Relaxed surfaces of MoAlGa (Cmcm)

Miller indices refer to the conventional cell with roughly a = 3.6 Å, b = 13.6 Å, c = 3.6 Å. A slab's termination, or an adsorbate's site, needn't be the most stable one. Unless it was free, the lattice is the bulk crystal's, which may come from another functional.

A (010) slab with CO added as an adsorbate (Al8CGa8Mo8O), relaxed in RPBE with the first 16 atoms held:
26
Lattice="3.6677 3.7398 0 -3.6677 3.7398 0 0 0 26.416" pbc="T T F"
Al 0 0.935 6.041
Al 0 4.675 6.041
Mo -1.834 2.805 6.506
Mo 1.834 2.805 6.506
Ga 0 2.805 8.526
Ga -1.834 4.675 8.531
Ga 1.834 4.675 8.531
Ga 0 6.545 8.526
Mo 0 0.935 10.645
Mo 0 4.675 10.645
Al -1.834 2.805 11.045
Al 1.834 2.805 11.045
Al -1.834 4.675 12.871
Al 1.834 4.675 12.871
Mo 0 2.805 13.271
Mo 0 6.545 13.271
Ga -1.834 2.796 15.347
Ga 1.833 2.815 15.347
Ga -0.01 0.936 15.376
Ga 0.01 4.676 15.376
Mo 1.833 4.675 17.366
Mo -1.834 4.676 17.524
Al -0.001 2.806 17.829
Al 0 6.545 17.829
C -1.838 4.677 19.529
O -1.84 4.678 20.698

A (131) slab with CO added as an adsorbate (Al8CGa8Mo8O), relaxed in RPBE with the first 12 atoms held:
26
Lattice="5.2381 0 0 -1.386 7.8777 0 0 0 21.6164" pbc="T T F"
Al 3.357 3.362 5.896
Al 4.647 0.903 5.986
Ga -0.614 6.031 6.086
Ga 1.924 5.954 6.094
Mo 2.044 0.812 6.318
Mo 0.77 3.35 6.333
Al 0.617 1.769 8.31
Mo 3.185 7.056 8.331
Ga -0.719 4.57 8.411
Ga 1.901 4.613 8.436
Mo 3.236 2.127 8.516
Al 0.566 7.415 8.537
Al 3.313 0.523 10.552
Mo 0.738 5.777 10.732
Al 3.379 6.139 10.702
Mo 0.679 0.789 10.763
Ga 1.965 3.23 10.771
Ga 4.589 3.253 10.801
Mo 1.968 7.099 12.76
Mo 3.196 4.643 12.884
Al -0.623 7.015 13.05
Ga 2.017 1.763 13.164
Ga 4.618 1.753 13.158
Al 0.609 4.387 13.24
C 3.204 4.659 14.894
O 3.2 4.664 16.062
